Relaxed structures: CaIrPtSi2

In CaIrPtSi2, one Ir atom in 6 was replaced by Ru or Ag. All runs used one cell of 30 atoms, in which the atoms and the lattice relaxed.

CaIrPtSi2 (Cmme), relaxed in r2SCAN:
{"group": "Cmme", "cell": {"a": 5.823, "b": 5.827, "c": 10.011}, "sites": [["Ca", "4g", 0, 0.25, 0.25], ["Ir", "4a", 0.25, 0, 0], ["Pt", "4g", 0, 0.25, 0.6296], ["Si", "4b", 0.25, 0, 0.5], ["Si", "4g", 0, 0.25, 0.8755]]}

CaIrPtSi2 (Cmme), relaxed in PBEsol:
{"group": "Cmme", "cell": {"a": 5.795, "b": 5.799, "c": 9.982}, "sites": [["Ca", "4g", 0, 0.25, 0.2495], ["Ir", "4a", 0.25, 0, 0], ["Pt", "4g", 0, 0.25, 0.6301], ["Si", "4b", 0.25, 0, 0.5], ["Si", "4g", 0, 0.25, 0.8744]]}

CaIrPtSi2 (Cmme), relaxed in HISS:
{"group": "Cmme", "cell": {"a": 5.793, "b": 5.797, "c": 9.982}, "sites": [["Ca", "4g", 0, 0.25, 0.2505], ["Ir", "4a", 0.25, 0, 0], ["Pt", "4g", 0, 0.25, 0.6299], ["Si", "4b", 0.25, 0, 0.5], ["Si", "4g", 0, 0.25, 0.8771]]}

CaIrPtSi2 (Cmme), relaxed in HSE06:
{"group": "Cmme", "cell": {"a": 5.809, "b": 5.812, "c": 10.017}, "sites": [["Ca", "4g", 0, 0.25, 0.2503], ["Ir", "4a", 0.25, 0, 0], ["Pt", "4g", 0, 0.25, 0.6298], ["Si", "4b", 0.25, 0, 0.5], ["Si", "4g", 0, 0.25, 0.8764]]}

Ru substituting for Ir in CaIrPtSi2 (Cmme), 1 in 6, relaxed in r2SCAN:
{"group": "C222", "cell": {"a": 5.85, "b": 17.543, "c": 9.942}, "sites": [["Ca", "4k", 0.25, 0.25, 0.2492], ["Ca", "8l", 0.2499, 0.4169, 0.7505], ["Ir", "2b", 0, 0.5, 0], ["Ir", "4g", 0, 0.1671, 0], ["Ir", "4g", 0, 0.3338, 0], ["Pt", "4k", 0.25, 0.25, 0.6297], ["Pt", "8l", 0.2499, 0.4166, 0.3711], ["Ru", "2a", 0, 0, 0], ["Si", "2c", 0, 0.5, 0.5], ["Si", "2d", 0, 0, 0.5], ["Si", "4h", 0, 0.1669, 0.5], ["Si", "4h", 0, 0.333, 0.5], ["Si", "4k", 0.25, 0.25, 0.8768], ["Si", "8l", 0.2474, 0.0825, 0.1222]]}

Ru substituting for Ir in CaIrPtSi2 (Cmme), 1 in 6, relaxed in PBEsol:
{"group": "C222", "cell": {"a": 5.821, "b": 17.455, "c": 9.914}, "sites": [["Ca", "4k", 0.25, 0.25, 0.2489], ["Ca", "8l", 0.25, 0.0831, 0.751], ["Ir", "2b", 0, 0.5, 0], ["Ir", "4g", 0, 0.1671, 0], ["Ir", "4g", 0, 0.3338, 0], ["Pt", "4k", 0.25, 0.25, 0.6301], ["Pt", "8l", 0.2499, 0.4166, 0.3705], ["Ru", "2a", 0, 0, 0], ["Si", "2c", 0, 0.5, 0.5], ["Si", "2d", 0, 0, 0.5], ["Si", "4h", 0, 0.1668, 0.5], ["Si", "4h", 0, 0.3331, 0.5], ["Si", "4k", 0.25, 0.25, 0.8756], ["Si", "8l", 0.2473, 0.0825, 0.1233]]}

Ru substituting for Ir in CaIrPtSi2 (Cmme), 1 in 6, relaxed in HISS:
{"group": "C222", "cell": {"a": 5.829, "b": 17.478, "c": 9.882}, "sites": [["Ca", "4k", 0.25, 0.25, 0.2501], ["Ca", "8l", 0.25, 0.417, 0.7502], ["Ir", "2b", 0, 0.5, 0], ["Ir", "4g", 0, 0.1674, 0], ["Ir", "4g", 0, 0.3338, 0], ["Pt", "4k", 0.25, 0.25, 0.6298], ["Pt", "8l", 0.25, 0.0834, 0.3709], ["Ru", "2a", 0, 0, 0], ["Si", "2c", 0, 0.5, 0.5], ["Si", "2d", 0, 0, 0.5], ["Si", "4h", 0, 0.1668, 0.5], ["Si", "4h", 0, 0.3331, 0.5], ["Si", "4k", 0.25, 0.25, 0.8783], ["Si", "8l", 0.2465, 0.0823, 0.1197]]}

Ru substituting for Ir in CaIrPtSi2 (Cmme), 1 in 6, relaxed in HSE06:
{"group": "C222", "cell": {"a": 5.842, "b": 17.514, "c": 9.928}, "sites": [["Ca", "4k", 0.25, 0.25, 0.2497], ["Ca", "8l", 0.2499, 0.417, 0.7503], ["Ir", "2b", 0, 0.5, 0], ["Ir", "4g", 0, 0.1673, 0], ["Ir", "4g", 0, 0.3338, 0], ["Pt", "4k", 0.25, 0.25, 0.6299], ["Pt", "8l", 0.25, 0.4166, 0.3709], ["Ru", "2a", 0, 0, 0], ["Si", "2c", 0, 0.5, 0.5], ["Si", "2d", 0, 0, 0.5], ["Si", "4h", 0, 0.1669, 0.5], ["Si", "4h", 0, 0.333, 0.5], ["Si", "4k", 0.25, 0.25, 0.8777], ["Si", "8l", 0.2467, 0.0823, 0.1208]]}

Ag substituting for Ir in CaIrPtSi2 (Cmme), 1 in 6, relaxed in r2SCAN:
{"group": "C222", "cell": {"a": 5.845, "b": 17.46, "c": 10.075}, "sites": [["Ag", "2a", 0, 0, 0], ["Ca", "4k", 0.25, 0.25, 0.2541], ["Ca", "8l", 0.2477, 0.0845, 0.7471], ["Ir", "2b", 0, 0.5, 0], ["Ir", "4g", 0, 0.1658, 0], ["Ir", "4g", 0, 0.3321, 0], ["Pt", "4k", 0.25, 0.25, 0.6275], ["Pt", "8l", 0.2491, 0.4169, 0.3706], ["Si", "2c", 0, 0.5, 0.5], ["Si", "2d", 0, 0, 0.5], ["Si", "4h", 0, 0.1662, 0.5], ["Si", "4h", 0, 0.3339, 0.5], ["Si", "4k", 0.25, 0.25, 0.8731], ["Si", "8l", 0.235, 0.4121, 0.1305]]}

Ag substituting for Ir in CaIrPtSi2 (Cmme), 1 in 6, relaxed in PBEsol:
{"group": "C222", "cell": {"a": 5.813, "b": 17.361, "c": 10.05}, "sites": [["Ag", "2a", 0, 0, 0], ["Ca", "4k", 0.25, 0.25, 0.2533], ["Ca", "8l", 0.248, 0.0845, 0.7475], ["Ir", "2b", 0, 0.5, 0], ["Ir", "4g", 0, 0.1657, 0], ["Ir", "4g", 0, 0.3321, 0], ["Pt", "4k", 0.25, 0.25, 0.6286], ["Pt", "8l", 0.2493, 0.4168, 0.3703], ["Si", "2c", 0, 0.5, 0.5], ["Si", "2d", 0, 0, 0.5], ["Si", "4h", 0, 0.1664, 0.5], ["Si", "4h", 0, 0.3337, 0.5], ["Si", "4k", 0.25, 0.25, 0.8721], ["Si", "8l", 0.2359, 0.4125, 0.1311]]}

Ag substituting for Ir in CaIrPtSi2 (Cmme), 1 in 6, relaxed in HISS:
{"group": "C222", "cell": {"a": 5.813, "b": 17.37, "c": 10.055}, "sites": [["Ag", "2a", 0, 0, 0], ["Ca", "4k", 0.25, 0.25, 0.2558], ["Ca", "8l", 0.2477, 0.0847, 0.7465], ["Ir", "2b", 0, 0.5, 0], ["Ir", "4g", 0, 0.166, 0], ["Ir", "4g", 0, 0.3318, 0], ["Pt", "4k", 0.25, 0.25, 0.6263], ["Pt", "8l", 0.2491, 0.4172, 0.3698], ["Si", "2c", 0, 0.5, 0.5], ["Si", "2d", 0, 0, 0.5], ["Si", "4h", 0, 0.1656, 0.5], ["Si", "4h", 0, 0.3346, 0.5], ["Si", "4k", 0.25, 0.25, 0.8739], ["Si", "8l", 0.2337, 0.4114, 0.1293]]}

Ag substituting for Ir in CaIrPtSi2 (Cmme), 1 in 6, relaxed in HSE06:
{"group": "C222", "cell": {"a": 5.83, "b": 17.42, "c": 10.086}, "sites": [["Ag", "2a", 0, 0, 0], ["Ca", "4k", 0.25, 0.25, 0.2552], ["Ca", "8l", 0.2477, 0.0847, 0.7466], ["Ir", "2b", 0, 0.5, 0], ["Ir", "4g", 0, 0.1659, 0], ["Ir", "4g", 0, 0.3319, 0], ["Pt", "4k", 0.25, 0.25, 0.6269], ["Pt", "8l", 0.2491, 0.4171, 0.3701], ["Si", "2c", 0, 0.5, 0.5], ["Si", "2d", 0, 0, 0.5], ["Si", "4h", 0, 0.1659, 0.5], ["Si", "4h", 0, 0.3343, 0.5], ["Si", "4k", 0.25, 0.25, 0.8735], ["Si", "8l", 0.234, 0.4117, 0.1299]]}
